Relaxed structures from a DFT study of these cases:
- the reaction Al(HCOO)* + F* + HCOOH(g) → Al(HCOO)2* + HF(g) at a top Al atom (originally bonded to 4 F and 2 O) on amorphous AlOF
- the reaction Al(HCOO)2* + F* → Al vacancy + AlF(HCOO)2(g) at a top Al atom (originally bonded to 4 F and 2 O) on amorphous AlOF
- the reaction Al* + 3 F* → Al vacancy + AlF3(g) at a top Al atom (originally bonded to 4 F and 2 O) on amorphous AlOF
- the reaction Al* + 3 F* + 2 HCOOH(g) → Al vacancy + AlF(HCOO)2(g) + 2 HF(g) at a top Al atom (originally bonded to 4 F and 2 O) on amorphous AlOF
- the vacancy left by removing a top Al atom (originally bonded to 4 F and 2 O) and 3 F on amorphous AlOF
- a top Al atom (originally bonded to 4 F and 2 O) carrying 1 HCOO (the surface has 1 F fewer) on amorphous AlOF
- a top Al atom (originally bonded to 4 F and 2 O) carrying 2 HCOO (the surface has 2 F fewer) on amorphous AlOF

They can include metastable forms and reference structures, such as a clean host or a free molecule. Learned potentials proposed many of the starting structures, and made any amorphous part.

A slab (Al36C2F34H2O40), relaxed in r2SCAN+rVV10 with the first 50 atoms held:
114
Lattice="11.8 0 0 0 11.8 0 0 0 30" pbc="T T F"
F 10.697 7.894 6
F 9.956 0.698 6.312
F 0.081 10.541 6.388
F 7.578 2.884 6.626
F 10.168 3.12 6.922
Al 11.182 9.065 7.038
F 0.736 4.896 7.112
F 4.406 11.67 7.09
F 0.494 1.266 7.216
F 5.581 4.692 7.21
Al 8.903 1.732 7.39
Al 10.992 11.716 7.613
F 3.149 5.864 7.743
O 7.801 0.434 7.751
O 10.007 10.14 7.834
Al 11.315 3.894 7.93
F 7.989 8.231 7.868
F 2.638 10.022 7.952
Al 6.657 3.512 8.078
O 0.449 8.503 8.326
O 5.63 2.116 8.474
Al 1.987 4.706 8.517
Al 3.735 11.307 8.586
O 10.121 1.186 8.706
Al 4.669 5.369 8.722
Al 6.506 0.613 8.793
F 8.25 3.054 8.789
O 0.904 3.211 8.783
F 10.396 4.955 8.819
Al 1.187 1.349 8.881
O 0.516 11.398 8.9
O 2.969 1.115 9.017
O 3.532 3.892 8.958
O 5.281 7.063 9.12
Al 8.951 9.459 9.069
Al 6.886 7.761 9.151
Al 1.305 9.852 9.228
F 1.041 6.029 9.378
O 5.343 11.234 9.398
Al 4.187 2.355 9.492
O 6.14 4.533 9.494
Al 11.675 7.544 9.806
O 9.956 8.141 9.762
O 7.263 9.385 9.835
O 7.86 6.577 10.014
F 2.766 10.49 10.148
Al 9.255 0.782 10.188
F 3.42 5.972 10.242
F 9.342 10.8 10.253
O 7.462 0.971 10.381
F 0.776 1.489 10.58
O 0.715 8.913 10.716
Al 5.908 10.289 10.802
Al 6.961 5.272 10.891
Al 4.414 7.25 10.871
O 4.838 8.934 10.94
O 4.973 2.066 11.047
Al 9.291 7.059 11.057
O 10.991 6.381 11.158
Al 6.699 2.129 11.506
F 2.413 3.517 11.488
O 10.083 1.227 11.592
O 5.599 6.142 11.693
F 11.778 3.523 11.795
O 7.418 3.728 11.753
F 2.736 1.183 11.986
O 4.692 11.164 11.987
Al 1.182 2.166 12.122
O 3.195 7.808 12.182
Al 3.7 9.628 12.225
Al 11.661 5.214 12.283
O 9.15 8.279 12.349
Al 0.58 9.422 12.394
F 6.852 9.875 12.354
Al 4.477 1.075 12.547
O 8.29 5.95 12.496
O 2.091 10.248 12.842
O 1.464 5.471 12.916
O 10.949 10.328 12.949
Al 10.563 0.41 13.018
O 6.293 1.307 13.042
O 0.564 0.809 13.101
Al 2.843 4.208 13.095
F 0.677 7.913 13.241
Al 9.238 9.833 13.214
F 4.102 2.957 13.312
Al 8.136 4.358 13.348
Al 5.431 6.054 13.436
O 8.794 11.526 13.419
F 10.482 4.888 13.458
Al 2.37 6.918 13.466
F 1.659 3.023 13.714
O 3.775 5.6 13.686
Al 8.253 7.403 13.667
O 8.818 2.737 13.754
F 4.646 9.297 13.806
F 6.38 4.664 13.916
Al 1.862 11.68 13.881
O 6.417 7.421 13.971
Al 6.4 9.26 14.009
F 3.519 0.513 14.087
Al 7.369 0.467 14.147
O 8.137 9.094 14.405
O 10.407 1.445 14.587
C 9.642 2.413 14.686
F 6.329 10.911 14.685
F 2.488 7.531 15.008
O 9.326 6.887 15.052
O 8.484 4.844 15.159
F 1.374 11.253 15.396
F 7.634 1.201 15.612
H 9.669 3.009 15.596
C 9.172 5.78 15.624
H 9.661 5.64 16.593

A slab (Al36C2F34H2O40), relaxed in r2SCAN+rVV10 with the first 50 atoms held:
114
Lattice="11.8 0 0 0 11.8 0 0 0 30" pbc="T T F"
F 10.697 7.894 6
F 9.956 0.698 6.312
F 0.081 10.541 6.388
F 7.578 2.884 6.626
F 10.168 3.12 6.922
Al 11.182 9.065 7.038
F 0.736 4.896 7.112
F 4.406 11.67 7.09
F 0.494 1.266 7.216
F 5.581 4.692 7.21
Al 8.903 1.732 7.39
Al 10.992 11.716 7.613
F 3.149 5.864 7.743
O 7.801 0.434 7.751
O 10.007 10.14 7.834
Al 11.315 3.894 7.93
F 7.989 8.231 7.868
F 2.638 10.022 7.952
Al 6.657 3.512 8.078
O 0.449 8.503 8.326
O 5.63 2.116 8.474
Al 1.987 4.706 8.517
Al 3.735 11.307 8.586
O 10.121 1.186 8.706
Al 4.669 5.369 8.722
Al 6.506 0.613 8.793
F 8.25 3.054 8.789
O 0.904 3.211 8.783
F 10.396 4.955 8.819
Al 1.187 1.349 8.881
O 0.516 11.398 8.9
O 2.969 1.115 9.017
O 3.532 3.892 8.958
O 5.281 7.063 9.12
Al 8.951 9.459 9.069
Al 6.886 7.761 9.151
Al 1.305 9.852 9.228
F 1.041 6.029 9.378
O 5.343 11.234 9.398
Al 4.187 2.355 9.492
O 6.14 4.533 9.494
Al 11.675 7.544 9.806
O 9.956 8.141 9.762
O 7.263 9.385 9.835
O 7.86 6.577 10.014
F 2.766 10.49 10.148
Al 9.255 0.782 10.188
F 3.42 5.972 10.242
F 9.342 10.8 10.253
O 7.462 0.971 10.381
F 0.744 1.45 10.575
O 0.711 8.914 10.716
Al 5.917 10.277 10.811
Al 6.977 5.27 10.907
Al 4.443 7.205 10.925
Al 9.277 7.059 11.047
O 4.886 8.895 11.002
O 4.983 2.063 11.058
O 10.987 6.371 11.124
Al 6.719 2.119 11.517
F 2.4 3.472 11.465
O 10.003 1.215 11.656
F 11.778 3.47 11.74
O 7.527 3.682 11.714
O 5.58 6.045 11.753
F 2.73 1.148 11.979
O 4.703 11.145 11.993
Al 1.176 2.111 12.112
Al 11.645 5.163 12.179
O 3.183 7.794 12.19
O 8.269 5.955 12.302
Al 3.722 9.594 12.264
O 9.201 8.217 12.415
Al 0.587 9.407 12.398
F 6.907 9.893 12.393
Al 4.485 1.053 12.544
O 1.393 5.424 12.904
O 2.1 10.226 12.857
O 10.958 10.304 12.983
Al 10.536 0.388 13.069
O 0.544 0.776 13.106
O 6.319 1.276 13.052
Al 2.808 4.167 13.062
Al 8.403 4.406 13.173
F 10.297 4.743 13.199
F 0.661 7.887 13.225
F 4.088 2.927 13.321
Al 9.273 9.756 13.311
Al 2.339 6.871 13.441
Al 5.408 5.993 13.546
O 3.716 5.556 13.599
O 8.827 11.467 13.555
F 1.634 2.982 13.692
Al 8.208 7.284 13.658
F 4.665 9.312 13.84
O 6.393 7.428 13.858
Al 1.858 11.656 13.889
O 6.669 4.601 13.999
Al 6.434 9.215 14.02
F 3.515 0.497 14.086
O 8.826 2.919 14.06
Al 7.369 0.437 14.191
O 8.183 8.949 14.483
O 10.427 1.498 14.63
F 8.738 6.024 14.728
F 6.391 10.85 14.74
C 9.755 2.514 14.839
F 2.455 7.461 14.991
C 6.364 4.601 15.29
F 1.364 11.255 15.409
F 7.551 1.236 15.638
O 5.514 5.397 15.643
H 9.958 3.092 15.748
H 6.876 3.878 15.931

A slab (Al36C2F34H2O40), relaxed in r2SCAN+rVV10 with the first 50 atoms held:
114
Lattice="11.8 0 0 0 11.8 0 0 0 30" pbc="T T F"
F 10.697 7.894 6
F 9.956 0.698 6.312
F 0.081 10.541 6.388
F 7.578 2.884 6.626
F 10.168 3.12 6.922
Al 11.182 9.065 7.038
F 0.736 4.896 7.112
F 4.406 11.67 7.09
F 0.494 1.266 7.216
F 5.581 4.692 7.21
Al 8.903 1.732 7.39
Al 10.992 11.716 7.613
F 3.149 5.864 7.743
O 7.801 0.434 7.751
O 10.007 10.14 7.834
Al 11.315 3.894 7.93
F 7.989 8.231 7.868
F 2.638 10.022 7.952
Al 6.657 3.512 8.078
O 0.449 8.503 8.326
O 5.63 2.116 8.474
Al 1.987 4.706 8.517
Al 3.735 11.307 8.586
O 10.121 1.186 8.706
Al 4.669 5.369 8.722
Al 6.506 0.613 8.793
F 8.25 3.054 8.789
O 0.904 3.211 8.783
F 10.396 4.955 8.819
Al 1.187 1.349 8.881
O 0.516 11.398 8.9
O 2.969 1.115 9.017
O 3.532 3.892 8.958
O 5.281 7.063 9.12
Al 8.951 9.459 9.069
Al 6.886 7.761 9.151
Al 1.305 9.852 9.228
F 1.041 6.029 9.378
O 5.343 11.234 9.398
Al 4.187 2.355 9.492
O 6.14 4.533 9.494
Al 11.675 7.544 9.806
O 9.956 8.141 9.762
O 7.263 9.385 9.835
O 7.86 6.577 10.014
F 2.766 10.49 10.148
Al 9.255 0.782 10.188
F 3.42 5.972 10.242
F 9.342 10.8 10.253
O 7.462 0.971 10.381
F 0.755 1.462 10.58
O 0.713 8.911 10.718
Al 5.911 10.283 10.81
Al 6.991 5.255 10.898
Al 4.43 7.227 10.887
Al 9.282 7.056 11.046
O 4.858 8.912 10.974
O 4.985 2.06 11.058
O 10.996 6.376 11.142
Al 6.721 2.121 11.533
F 2.42 3.489 11.494
O 10.012 1.215 11.646
O 5.579 6.068 11.686
F 11.797 3.484 11.758
O 7.484 3.703 11.771
F 2.729 1.152 11.983
O 4.702 11.147 11.996
Al 1.18 2.119 12.125
Al 11.654 5.172 12.216
O 3.205 7.778 12.205
O 8.245 5.969 12.319
Al 3.712 9.603 12.256
O 9.18 8.227 12.403
Al 0.578 9.408 12.4
F 6.878 9.851 12.393
Al 4.484 1.058 12.552
O 2.092 10.227 12.848
O 1.425 5.43 12.932
O 10.95 10.3 12.99
Al 10.524 0.405 13.074
O 0.538 0.783 13.117
O 6.311 1.267 13.059
Al 2.829 4.162 13.104
F 10.306 4.76 13.224
F 0.677 7.89 13.235
F 4.099 2.913 13.326
Al 8.32 4.456 13.292
Al 9.26 9.762 13.301
Al 5.428 5.98 13.426
Al 2.359 6.879 13.469
O 8.804 11.459 13.525
Al 8.166 7.306 13.623
F 1.646 2.981 13.714
O 3.766 5.543 13.686
F 4.635 9.318 13.843
O 6.343 7.414 13.889
Al 1.847 11.652 13.894
O 8.753 2.903 14.037
F 6.535 4.721 13.962
Al 6.397 9.217 14.027
F 3.503 0.488 14.09
Al 7.364 0.436 14.199
O 8.156 8.939 14.476
O 10.366 1.501 14.611
O 8.666 5.945 14.729
F 6.371 10.844 14.735
C 9.647 2.482 14.856
F 2.462 7.465 15.019
F 1.35 11.214 15.401
F 7.608 1.148 15.672
H 9.766 3.014 15.801
C 8.862 5.914 16.06
H 8.875 6.92 16.507
O 9.011 4.9 16.674

A slab (Al36C2F34H2O40), relaxed in r2SCAN+rVV10 with the first 50 atoms held:
114
Lattice="11.8 0 0 0 11.8 0 0 0 30" pbc="T T F"
F 10.697 7.894 6
F 9.956 0.698 6.312
F 0.081 10.541 6.388
F 7.578 2.884 6.626
F 10.168 3.12 6.922
Al 11.182 9.065 7.038
F 0.736 4.896 7.112
F 4.406 11.67 7.09
F 0.494 1.266 7.216
F 5.581 4.692 7.21
Al 8.903 1.732 7.39
Al 10.992 11.716 7.613
F 3.149 5.864 7.743
O 7.801 0.434 7.751
O 10.007 10.14 7.834
Al 11.315 3.894 7.93
F 7.989 8.231 7.868
F 2.638 10.022 7.952
Al 6.657 3.512 8.078
O 0.449 8.503 8.326
O 5.63 2.116 8.474
Al 1.987 4.706 8.517
Al 3.735 11.307 8.586
O 10.121 1.186 8.706
Al 4.669 5.369 8.722
Al 6.506 0.613 8.793
F 8.25 3.054 8.789
O 0.904 3.211 8.783
F 10.396 4.955 8.819
Al 1.187 1.349 8.881
O 0.516 11.398 8.9
O 2.969 1.115 9.017
O 3.532 3.892 8.958
O 5.281 7.063 9.12
Al 8.951 9.459 9.069
Al 6.886 7.761 9.151
Al 1.305 9.852 9.228
F 1.041 6.029 9.378
O 5.343 11.234 9.398
Al 4.187 2.355 9.492
O 6.14 4.533 9.494
Al 11.675 7.544 9.806
O 9.956 8.141 9.762
O 7.263 9.385 9.835
O 7.86 6.577 10.014
F 2.766 10.49 10.148
Al 9.255 0.782 10.188
F 3.42 5.972 10.242
F 9.342 10.8 10.253
O 7.462 0.971 10.381
F 0.759 1.467 10.581
O 0.717 8.909 10.718
Al 5.914 10.279 10.809
Al 6.993 5.256 10.899
Al 4.43 7.226 10.885
Al 9.281 7.055 11.05
O 4.859 8.91 10.973
O 4.983 2.058 11.06
O 10.996 6.374 11.138
Al 6.719 2.122 11.533
F 2.418 3.489 11.494
O 10.024 1.206 11.644
O 5.573 6.058 11.685
F 11.791 3.486 11.777
O 7.466 3.706 11.78
F 2.732 1.155 11.988
O 4.705 11.142 11.995
Al 1.179 2.121 12.128
Al 11.652 5.181 12.224
O 3.212 7.775 12.21
O 8.226 5.963 12.31
Al 3.72 9.598 12.261
O 9.204 8.205 12.422
Al 0.587 9.406 12.401
F 6.882 9.847 12.389
Al 4.486 1.05 12.548
O 1.427 5.434 12.931
O 2.101 10.225 12.852
O 10.962 10.296 12.994
Al 10.532 0.395 13.073
O 0.545 0.782 13.119
O 6.312 1.266 13.059
Al 2.826 4.17 13.098
F 10.305 4.794 13.239
F 0.688 7.889 13.238
F 4.101 2.928 13.338
Al 8.327 4.466 13.294
Al 9.276 9.745 13.311
Al 5.426 5.987 13.42
Al 2.358 6.884 13.476
O 8.813 11.446 13.515
F 1.65 2.985 13.717
O 3.763 5.546 13.698
Al 8.19 7.284 13.658
F 4.648 9.309 13.841
O 6.358 7.407 13.889
Al 1.856 11.652 13.894
O 8.813 2.886 13.958
Al 6.414 9.206 14.025
F 3.514 0.491 14.089
O 6.54 4.687 14.109
Al 7.371 0.416 14.182
O 8.165 8.935 14.477
O 10.38 1.484 14.629
F 8.71 5.982 14.691
F 6.376 10.837 14.729
C 9.662 2.476 14.823
F 2.472 7.468 15.027
C 6.351 4.293 15.416
F 1.37 11.227 15.408
F 7.621 1.151 15.641
H 5.289 4.333 15.702
H 9.75 3.021 15.766
O 7.243 3.959 16.123

A slab (Al36C2F34H2O40), relaxed in r2SCAN+rVV10 with the first 50 atoms held:
114
Lattice="11.8 0 0 0 11.8 0 0 0 30" pbc="T T F"
F 10.697 7.894 6
F 9.956 0.698 6.312
F 0.081 10.541 6.388
F 7.578 2.884 6.626
F 10.168 3.12 6.922
Al 11.182 9.065 7.038
F 0.736 4.896 7.112
F 4.406 11.67 7.09
F 0.494 1.266 7.216
F 5.581 4.692 7.21
Al 8.903 1.732 7.39
Al 10.992 11.716 7.613
F 3.149 5.864 7.743
O 7.801 0.434 7.751
O 10.007 10.14 7.834
Al 11.315 3.894 7.93
F 7.989 8.231 7.868
F 2.638 10.022 7.952
Al 6.657 3.512 8.078
O 0.449 8.503 8.326
O 5.63 2.116 8.474
Al 1.987 4.706 8.517
Al 3.735 11.307 8.586
O 10.121 1.186 8.706
Al 4.669 5.369 8.722
Al 6.506 0.613 8.793
F 8.25 3.054 8.789
O 0.904 3.211 8.783
F 10.396 4.955 8.819
Al 1.187 1.349 8.881
O 0.516 11.398 8.9
O 2.969 1.115 9.017
O 3.532 3.892 8.958
O 5.281 7.063 9.12
Al 8.951 9.459 9.069
Al 6.886 7.761 9.151
Al 1.305 9.852 9.228
F 1.041 6.029 9.378
O 5.343 11.234 9.398
Al 4.187 2.355 9.492
O 6.14 4.533 9.494
Al 11.675 7.544 9.806
O 9.956 8.141 9.762
O 7.263 9.385 9.835
O 7.86 6.577 10.014
F 2.766 10.49 10.148
Al 9.255 0.782 10.188
F 3.42 5.972 10.242
F 9.342 10.8 10.253
O 7.462 0.971 10.381
F 0.762 1.432 10.599
O 0.743 8.883 10.7
Al 5.98 10.328 10.849
Al 6.983 5.263 10.915
Al 4.453 7.235 10.915
Al 9.258 7.072 11.042
O 4.949 2.059 11.065
O 5.011 8.891 11.13
O 10.959 6.381 11.173
Al 6.697 2.136 11.507
F 2.402 3.449 11.504
O 10.029 1.247 11.621
F 11.786 3.477 11.717
O 5.587 6.072 11.727
O 7.506 3.702 11.753
O 4.7 11.142 12.034
F 2.66 1.107 12.074
Al 1.137 2.124 12.144
F 7.321 10.548 12.105
Al 11.594 5.148 12.226
O 3.196 7.791 12.195
O 8.962 8.329 12.232
Al 3.777 9.584 12.349
O 8.229 5.985 12.447
Al 0.559 9.386 12.366
Al 4.467 1.051 12.574
O 10.837 10.253 12.726
Al 10.578 0.242 12.877
O 1.376 5.413 12.927
O 2.067 10.224 12.862
O 6.286 1.294 13.034
Al 8.948 9.917 13.001
Al 2.798 4.155 13.102
O 0.446 0.813 13.205
F 10.224 4.594 13.174
F 0.655 7.883 13.214
F 4.053 2.888 13.346
Al 8.276 4.404 13.332
Al 2.331 6.871 13.443
Al 5.423 5.954 13.48
Al 8.079 7.485 13.561
F 1.6 2.981 13.722
O 3.733 5.535 13.661
O 8.986 11.621 13.669
F 6.446 4.604 13.933
F 4.641 9.276 13.924
Al 1.844 11.652 13.902
Al 7.339 0.339 14.056
F 3.496 0.474 14.137
O 8.427 2.736 14.125
O 6.35 7.293 14.107
O 7.919 9.168 14.258
F 6.274 10.967 14.744
O 9.403 7.093 14.796
Al 6.213 9.057 14.789
F 2.409 7.431 15.003
O 8.664 5.036 15.12
C 8.115 2.428 15.318
F 1.295 11.251 15.403
C 9.341 6.034 15.464
O 7.623 1.308 15.583
H 8.273 3.141 16.126
H 9.908 5.986 16.4
F 5.919 8.869 16.399

A slab (Al36C2F34H2O40), relaxed in r2SCAN+rVV10 with the first 50 atoms held:
114
Lattice="11.8 0 0 0 11.8 0 0 0 30" pbc="T T F"
F 10.697 7.894 6
F 9.956 0.698 6.312
F 0.081 10.541 6.388
F 7.578 2.884 6.626
F 10.168 3.12 6.922
Al 11.182 9.065 7.038
F 0.736 4.896 7.112
F 4.406 11.67 7.09
F 0.494 1.266 7.216
F 5.581 4.692 7.21
Al 8.903 1.732 7.39
Al 10.992 11.716 7.613
F 3.149 5.864 7.743
O 7.801 0.434 7.751
O 10.007 10.14 7.834
Al 11.315 3.894 7.93
F 7.989 8.231 7.868
F 2.638 10.022 7.952
Al 6.657 3.512 8.078
O 0.449 8.503 8.326
O 5.63 2.116 8.474
Al 1.987 4.706 8.517
Al 3.735 11.307 8.586
O 10.121 1.186 8.706
Al 4.669 5.369 8.722
Al 6.506 0.613 8.793
F 8.25 3.054 8.789
O 0.904 3.211 8.783
F 10.396 4.955 8.819
Al 1.187 1.349 8.881
O 0.516 11.398 8.9
O 2.969 1.115 9.017
O 3.532 3.892 8.958
O 5.281 7.063 9.12
Al 8.951 9.459 9.069
Al 6.886 7.761 9.151
Al 1.305 9.852 9.228
F 1.041 6.029 9.378
O 5.343 11.234 9.398
Al 4.187 2.355 9.492
O 6.14 4.533 9.494
Al 11.675 7.544 9.806
O 9.956 8.141 9.762
O 7.263 9.385 9.835
O 7.86 6.577 10.014
F 2.766 10.49 10.148
Al 9.255 0.782 10.188
F 3.42 5.972 10.242
F 9.342 10.8 10.253
O 7.462 0.971 10.381
F 0.755 1.433 10.6
O 0.746 8.88 10.703
Al 6.99 5.259 10.915
Al 4.456 7.232 10.914
Al 5.993 10.322 10.859
Al 9.257 7.064 11.041
O 4.959 2.052 11.071
O 5.014 8.889 11.137
O 10.965 6.372 11.165
Al 6.707 2.135 11.516
F 2.395 3.435 11.51
O 10.007 1.219 11.646
F 11.773 3.462 11.748
O 5.56 6.032 11.708
O 7.503 3.693 11.787
O 4.731 11.144 12.04
F 2.667 1.095 12.076
Al 1.139 2.107 12.15
Al 11.596 5.144 12.226
O 3.226 7.778 12.232
F 7.343 10.419 12.182
O 8.19 5.978 12.314
O 9.031 8.254 12.329
Al 0.578 9.376 12.373
Al 3.807 9.577 12.382
Al 4.482 1.049 12.579
O 10.85 10.225 12.763
Al 10.581 0.212 12.892
O 1.376 5.402 12.929
O 2.086 10.213 12.867
O 6.326 1.291 13.051
Al 2.792 4.137 13.11
Al 8.981 9.845 13.107
O 0.452 0.789 13.201
F 10.202 4.624 13.171
F 0.662 7.869 13.219
F 4.064 2.876 13.345
Al 8.306 4.505 13.318
Al 5.384 5.969 13.454
Al 2.333 6.856 13.461
Al 8.036 7.378 13.575
F 1.607 2.957 13.73
O 3.719 5.511 13.683
O 9.003 11.584 13.726
Al 1.858 11.642 13.904
F 6.496 4.708 13.98
O 6.267 7.371 13.979
F 4.66 9.363 13.97
Al 7.39 0.391 14.108
F 3.514 0.466 14.136
O 8.475 3.001 14.31
O 8.049 9.005 14.41
O 8.667 6.036 14.683
Al 6.256 9.042 14.798
F 6.422 10.93 14.779
F 2.414 7.434 15.013
C 8.036 2.605 15.432
F 1.311 11.239 15.403
O 7.612 1.435 15.585
C 8.985 6.072 15.986
H 8.053 3.285 16.286
H 9.048 7.097 16.381
F 5.947 8.801 16.397
O 9.183 5.086 16.638

A slab (Al36C2F34H2O40), relaxed in r2SCAN+rVV10 with the first 50 atoms held:
114
Lattice="11.8 0 0 0 11.8 0 0 0 30" pbc="T T F"
F 10.697 7.894 6
F 9.956 0.698 6.312
F 0.081 10.541 6.388
F 7.578 2.884 6.626
F 10.168 3.12 6.922
Al 11.182 9.065 7.038
F 0.736 4.896 7.112
F 4.406 11.67 7.09
F 0.494 1.266 7.216
F 5.581 4.692 7.21
Al 8.903 1.732 7.39
Al 10.992 11.716 7.613
F 3.149 5.864 7.743
O 7.801 0.434 7.751
O 10.007 10.14 7.834
Al 11.315 3.894 7.93
F 7.989 8.231 7.868
F 2.638 10.022 7.952
Al 6.657 3.512 8.078
O 0.449 8.503 8.326
O 5.63 2.116 8.474
Al 1.987 4.706 8.517
Al 3.735 11.307 8.586
O 10.121 1.186 8.706
Al 4.669 5.369 8.722
Al 6.506 0.613 8.793
F 8.25 3.054 8.789
O 0.904 3.211 8.783
F 10.396 4.955 8.819
Al 1.187 1.349 8.881
O 0.516 11.398 8.9
O 2.969 1.115 9.017
O 3.532 3.892 8.958
O 5.281 7.063 9.12
Al 8.951 9.459 9.069
Al 6.886 7.761 9.151
Al 1.305 9.852 9.228
F 1.041 6.029 9.378
O 5.343 11.234 9.398
Al 4.187 2.355 9.492
O 6.14 4.533 9.494
Al 11.675 7.544 9.806
O 9.956 8.141 9.762
O 7.263 9.385 9.835
O 7.86 6.577 10.014
F 2.766 10.49 10.148
Al 9.255 0.782 10.188
F 3.42 5.972 10.242
F 9.342 10.8 10.253
O 7.462 0.971 10.381
F 0.762 1.432 10.599
O 0.743 8.883 10.7
Al 5.98 10.328 10.849
Al 6.983 5.263 10.915
Al 4.453 7.235 10.915
Al 9.258 7.072 11.042
O 4.949 2.059 11.065
O 5.011 8.891 11.13
O 10.959 6.381 11.173
Al 6.697 2.136 11.507
F 2.402 3.448 11.504
O 10.029 1.247 11.621
F 11.786 3.478 11.716
O 5.587 6.072 11.727
O 7.506 3.702 11.753
O 4.7 11.142 12.034
F 2.66 1.107 12.074
Al 1.137 2.124 12.144
F 7.32 10.549 12.106
Al 11.594 5.148 12.226
O 3.196 7.79 12.195
O 8.962 8.329 12.232
Al 3.777 9.584 12.349
O 8.229 5.985 12.447
Al 0.559 9.386 12.366
Al 4.467 1.05 12.574
O 10.837 10.253 12.726
Al 10.578 0.242 12.877
O 1.376 5.413 12.927
O 2.067 10.225 12.862
O 6.286 1.294 13.034
Al 8.949 9.917 13.002
Al 2.798 4.155 13.102
O 0.446 0.813 13.205
F 10.224 4.594 13.174
F 0.655 7.883 13.214
F 4.053 2.888 13.346
Al 8.276 4.404 13.332
Al 2.331 6.871 13.443
Al 5.423 5.954 13.48
Al 8.079 7.485 13.561
F 1.6 2.981 13.723
O 3.733 5.535 13.661
O 8.987 11.62 13.669
F 6.446 4.604 13.933
F 4.641 9.276 13.924
Al 1.844 11.652 13.901
Al 7.339 0.337 14.055
F 3.497 0.474 14.137
O 8.427 2.736 14.125
O 6.35 7.293 14.107
O 7.92 9.168 14.259
F 6.274 10.966 14.744
O 9.403 7.093 14.796
Al 6.213 9.057 14.789
F 2.409 7.432 15.003
O 8.664 5.036 15.12
C 8.114 2.427 15.317
F 1.295 11.252 15.402
C 9.341 6.034 15.464
O 7.622 1.307 15.582
H 8.271 3.14 16.126
H 9.908 5.987 16.4
F 5.919 8.868 16.399

A slab (Al36C2F34H2O40), relaxed in r2SCAN+rVV10 with the first 50 atoms held:
114
Lattice="11.8 0 0 0 11.8 0 0 0 30" pbc="T T F"
F 10.697 7.894 6
F 9.956 0.698 6.312
F 0.081 10.541 6.388
F 7.578 2.884 6.626
F 10.168 3.12 6.922
Al 11.182 9.065 7.038
F 0.736 4.896 7.112
F 4.406 11.67 7.09
F 0.494 1.266 7.216
F 5.581 4.692 7.21
Al 8.903 1.732 7.39
Al 10.992 11.716 7.613
F 3.149 5.864 7.743
O 7.801 0.434 7.751
O 10.007 10.14 7.834
Al 11.315 3.894 7.93
F 7.989 8.231 7.868
F 2.638 10.022 7.952
Al 6.657 3.512 8.078
O 0.449 8.503 8.326
O 5.63 2.116 8.474
Al 1.987 4.706 8.517
Al 3.735 11.307 8.586
O 10.121 1.186 8.706
Al 4.669 5.369 8.722
Al 6.506 0.613 8.793
F 8.25 3.054 8.789
O 0.904 3.211 8.783
F 10.396 4.955 8.819
Al 1.187 1.349 8.881
O 0.516 11.398 8.9
O 2.969 1.115 9.017
O 3.532 3.892 8.958
O 5.281 7.063 9.12
Al 8.951 9.459 9.069
Al 6.886 7.761 9.151
Al 1.305 9.852 9.228
F 1.041 6.029 9.378
O 5.343 11.234 9.398
Al 4.187 2.355 9.492
O 6.14 4.533 9.494
Al 11.675 7.544 9.806
O 9.956 8.141 9.762
O 7.263 9.385 9.835
O 7.86 6.577 10.014
F 2.766 10.49 10.148
Al 9.255 0.782 10.188
F 3.42 5.972 10.242
F 9.342 10.8 10.253
O 7.462 0.971 10.381
F 0.755 1.433 10.6
O 0.746 8.88 10.703
Al 6.99 5.259 10.915
Al 4.456 7.232 10.914
Al 5.993 10.322 10.859
Al 9.257 7.064 11.041
O 4.959 2.052 11.07
O 5.014 8.889 11.137
O 10.965 6.372 11.165
Al 6.707 2.135 11.516
F 2.396 3.435 11.51
O 10.007 1.219 11.646
F 11.774 3.462 11.748
O 5.56 6.032 11.708
O 7.503 3.693 11.787
O 4.731 11.144 12.04
F 2.667 1.095 12.075
Al 1.139 2.107 12.15
Al 11.596 5.144 12.226
O 3.226 7.778 12.232
F 7.343 10.419 12.182
O 8.19 5.978 12.314
O 9.031 8.253 12.329
Al 0.578 9.375 12.373
Al 3.808 9.577 12.382
Al 4.482 1.049 12.579
O 10.85 10.225 12.763
Al 10.581 0.212 12.892
O 1.376 5.402 12.929
O 2.086 10.213 12.867
O 6.326 1.291 13.051
Al 2.792 4.137 13.11
Al 8.981 9.845 13.107
O 0.452 0.789 13.201
F 10.202 4.624 13.17
F 0.662 7.869 13.219
F 4.064 2.876 13.345
Al 8.306 4.505 13.317
Al 5.384 5.968 13.454
Al 2.333 6.856 13.461
Al 8.036 7.378 13.575
F 1.607 2.957 13.729
O 3.72 5.511 13.683
O 9.003 11.584 13.726
Al 1.858 11.642 13.904
F 6.496 4.707 13.98
O 6.267 7.371 13.98
F 4.66 9.363 13.97
Al 7.39 0.391 14.108
F 3.514 0.466 14.136
O 8.475 3.001 14.31
O 8.049 9.004 14.41
O 8.667 6.036 14.683
Al 6.256 9.042 14.799
F 6.422 10.93 14.779
F 2.415 7.434 15.013
C 8.038 2.605 15.432
F 1.31 11.238 15.404
O 7.612 1.435 15.585
C 8.993 6.071 15.984
H 8.056 3.285 16.286
H 9.057 7.096 16.38
F 5.947 8.801 16.398
O 9.193 5.084 16.635
